Relaxed structures: Ti2Ta2Co

One point defect at a time was put into Ti2Ta2Co: Ta-on-Co antisite; Ti-on-Ta antisite. The perfect cell has 25 atoms. Its lattice was held, and the atoms relaxed.

A neutral Ta-on-Co antisite in Ti2Ta2Co (I4/mmm), 25-atom cell, spin-polarized, relaxed in PBEsol:
{"group": "I4/m", "cell": {"a": 6.936, "c": 16.01}, "sites": [["Co", "8h", 0.102, 0.2913, 0.5], ["Ta", "2a", 0, 0, 0], ["Ta", "4e", 0, 0, 0.188], ["Ta", "16i", 0.1006, 0.2983, 0.3023], ["Ti", "4e", 0, 0, 0.4094], ["Ti", "16i", 0.1056, 0.3145, 0.0901]]}

A neutral Ti-on-Ta antisite in Ti2Ta2Co (I4/mmm), 25-atom cell, spin-polarized, relaxed in PBEsol:
{"group": "I4", "cell": {"a": 6.936, "c": 16.01}, "sites": [["Co", "2a", 0, 0, 0.4], ["Co", "8c", 0.1002, 0.3001, 0.8998], ["Ta", "2a", 0, 0, 0.5972], ["Ta", "8c", 0.097, 0.2989, 0.0959], ["Ta", "8c", 0.1037, 0.3007, 0.7036], ["Ti", "2a", 0, 0, 0.2064], ["Ti", "2a", 0, 0, 0.809], ["Ti", "2a", 0, 0, 0.987], ["Ti", "8c", 0.0999, 0.3013, 0.3113], ["Ti", "8c", 0.1003, 0.2989, 0.4894]]}
